Relaxed structures: AlAs/AlAs0.875Sb0.125 on AlAs(001)

Each layer is strained to the substrate's lattice, and an alloy is one quasirandom cell.

A superlattice of the two layers (Al48As45Sb3), relaxed in r2SCAN:
96
Lattice="8.0115 0 0 0 8.0115 0 0 0 34.359" pbc="T T T"
Al 3.977 0.001 0.723
Al 0.001 4.019 0.703
Al 4.003 4.009 0.684
Al 0.026 8 0.743
As 2.007 4.012 2.119
As 6.003 4.011 2.111
As 6.002 8.008 2.119
As 2.007 8.008 2.169
Al 6.007 2.005 3.533
Al 6.003 6.008 3.541
Al 2.004 2.015 3.551
Al 2.007 5.998 3.56
As 4.01 2.007 4.961
As 8.006 2.007 4.958
As 4.01 6.005 4.971
As 8.006 6.005 4.961
Al 4.006 0.002 6.379
Al 8.01 0.001 6.375
Al 4.008 4.004 6.384
Al 8.009 4.005 6.38
As 2.001 0.001 7.796
As 6.009 0.001 7.796
As 2.001 4.005 7.796
As 6.009 4.005 7.796
Al 2.002 2.004 9.216
Al 6.009 2.006 9.211
Al 2.003 6.008 9.215
Al 6.008 6.006 9.21
As 4.009 2.008 10.629
As 8.007 2.007 10.631
As 4.009 6.004 10.629
As 8.008 6.004 10.629
Al 4.017 0.001 12.037
Al 8 -0.001 12.036
Al 4.007 4.005 12.056
Al 8.01 4.006 12.056
As 2.002 0.001 13.422
As 6.009 0 13.473
As 2.003 4.005 13.474
As 6.009 4.005 13.482
Al 2.002 1.975 14.861
Al 6.01 2 14.901
Al 2.002 6.036 14.858
Al 6.01 6.01 14.898
As 0.021 1.977 16.302
As 3.986 1.976 16.297
As 0.021 6.034 16.297
As 3.985 6.033 16.291
Al 0.101 4.008 17.671
Al 3.904 4.009 17.663
Al 0.007 8.009 17.766
Al 4 8.006 17.759
As 2.007 4.01 19.194
Sb 6.004 4.011 19.182
As 2.008 8.006 19.194
As 6.005 8.005 19.188
Al 2.015 1.998 20.612
Al 2.005 6.013 20.631
Al 5.998 1.908 20.696
Al 6.008 6.103 20.716
As 0.021 1.988 22.043
As 3.986 1.988 22.092
As 0.021 6.022 22.092
As 3.986 6.023 22.1
Al 0.015 0.025 23.49
Al 3.992 0.002 23.529
Al 0.002 3.979 23.471
Al 4.007 4.003 23.509
As 1.984 0.024 24.918
As 6.028 0.023 24.918
As 1.985 3.981 24.918
As 6.029 3.981 24.917
Al 1.911 6.022 26.281
Al 6.109 6.007 26.3
Al 1.997 1.987 26.371
Al 6.015 2.002 26.39
As 0.014 1.985 27.811
As 3.991 1.974 27.806
As 0.018 6.032 27.811
Sb 3.997 6.023 27.817
Al 0.09 4.005 29.195
Al 0.005 0.008 29.283
Al 3.898 3.895 29.292
Al 4.005 0.096 29.377
As 1.979 0.021 30.757
As 6.035 0.026 30.76
As 1.967 3.987 30.766
Sb 6.027 3.992 30.764
Al 1.973 1.997 32.209
Al 2 6.017 32.171
Al 6.034 1.91 32.305
Al 6.007 6.113 32.264
As 3.979 1.985 33.643
As 0.023 6.03 33.643
As 3.979 6.031 33.636
As 0.025 1.984 33.696
